Relaxed structures: VPd5

Films of VPd5 with (100) faces were cut to different thicknesses. Each has the bulk's composition, and bare surfaces. The in-plane lattice was held at the bulk's, and all atoms relaxed.

The (100) surface of VPd5 (Cmmm), 3.8 Å film, spin-polarized, relaxed in r2SCAN:
12
Lattice="11.6443 0 0 0 3.8926 0 0 0 14.925" pbc="T T F"
Pd 0 1.946 6.062
Pd 2.087 0 6.35
Pd 9.558 0 6.35
Pd 4.166 1.946 6.71
Pd 7.479 1.946 6.71
V 5.822 0 7.307
V 0 0 7.618
Pd 1.657 1.946 8.215
Pd 9.988 1.946 8.215
Pd 3.735 0 8.575
Pd 7.909 0 8.575
Pd 5.822 1.946 8.863

The (100) surface of VPd5 (Cmmm), 3.8 Å film, spin-polarized, relaxed in PBEsol:
12
Lattice="11.4222 0 0 0 3.879 0 0 0 14.925" pbc="T T F"
Pd 0 1.939 5.965
Pd 2.084 0 6.348
Pd 9.338 0 6.348
Pd 4.17 1.939 6.75
Pd 7.252 1.939 6.75
V 5.711 0 7.417
V 0 0 7.508
Pd 1.541 1.939 8.175
Pd 9.881 1.939 8.175
Pd 3.627 0 8.577
Pd 7.795 0 8.577
Pd 5.711 1.939 8.96

The (100) surface of VPd5 (Cmmm), 5.8 Å film, spin-polarized, relaxed in r2SCAN:
18
Lattice="11.6443 0 0 0 3.8926 0 0 0 16.8499" pbc="T T F"
Pd 4.048 1.946 6.41
Pd 7.597 1.946 6.41
Pd 1.875 0 6.552
V 5.822 0 6.632
Pd 9.769 0 6.552
Pd 0 1.946 6.602
V 0 0 8.425
Pd 3.93 0 8.425
Pd 7.715 0 8.425
Pd 2.02 1.946 8.425
Pd 5.822 1.946 8.425
Pd 9.624 1.946 8.425
V 5.822 0 10.218
Pd 0 1.946 10.247
Pd 1.875 0 10.298
Pd 9.769 0 10.298
Pd 4.048 1.946 10.44
Pd 7.597 1.946 10.44

The (100) surface of VPd5 (Cmmm), 5.8 Å film, spin-polarized, relaxed in PBEsol:
18
Lattice="11.4222 0 0 0 3.879 0 0 0 16.8499" pbc="T T F"
Pd 3.982 1.939 6.431
Pd 7.44 1.939 6.431
Pd 1.863 0 6.572
Pd 9.559 0 6.572
Pd 0 1.939 6.632
V 5.711 0 6.659
V 0 0 8.425
Pd 3.884 0 8.425
Pd 7.538 0 8.425
Pd 1.968 1.939 8.425
Pd 5.711 1.939 8.425
Pd 9.455 1.939 8.425
V 5.711 0 10.191
Pd 0 1.939 10.218
Pd 1.863 0 10.278
Pd 9.559 0 10.278
Pd 3.982 1.939 10.419
Pd 7.44 1.939 10.419

The (100) surface of VPd5 (Cmmm), 7.7 Å film, spin-polarized, relaxed in r2SCAN:
24
Lattice="11.6443 0 0 0 3.8926 0 0 0 18.7749" pbc="T T F"
Pd 1.96 0 6.472
Pd 9.685 0 6.472
Pd 0 1.946 6.479
Pd 4.076 1.946 6.468
Pd 7.568 1.946 6.468
V 5.822 0 6.716
V 0 0 8.179
Pd 3.935 0 8.446
Pd 7.709 0 8.446
Pd 1.959 1.946 8.357
Pd 9.685 1.946 8.357
Pd 5.822 1.946 8.564
Pd 0 1.946 10.21
Pd 1.887 0 10.329
Pd 9.757 0 10.329
Pd 3.863 1.946 10.418
Pd 7.782 1.946 10.418
V 5.822 0 10.596
V 0 0 12.059
Pd 3.862 0 12.303
Pd 7.782 0 12.303
Pd 1.746 1.946 12.307
Pd 5.822 1.946 12.296
Pd 9.898 1.946 12.307

The (100) surface of VPd5 (Cmmm), 7.7 Å film, spin-polarized, relaxed in PBEsol:
24
Lattice="11.4222 0 0 0 3.879 0 0 0 18.7749" pbc="T T F"
Pd 1.957 0 6.484
Pd 9.465 0 6.484
Pd 0 1.939 6.485
Pd 4.097 1.939 6.487
Pd 7.325 1.939 6.487
V 5.711 0 6.841
V 0 0 8.143
Pd 1.933 1.939 8.326
Pd 9.489 1.939 8.326
Pd 3.887 0 8.474
Pd 7.535 0 8.474
Pd 5.711 1.939 8.618
Pd 0 1.939 10.157
Pd 1.824 0 10.301
Pd 9.598 0 10.301
Pd 3.778 1.939 10.449
Pd 7.645 1.939 10.449
V 5.711 0 10.631
V 0 0 11.934
Pd 3.754 0 12.291
Pd 7.668 0 12.291
Pd 1.614 1.939 12.288
Pd 5.711 1.939 12.29
Pd 9.808 1.939 12.288
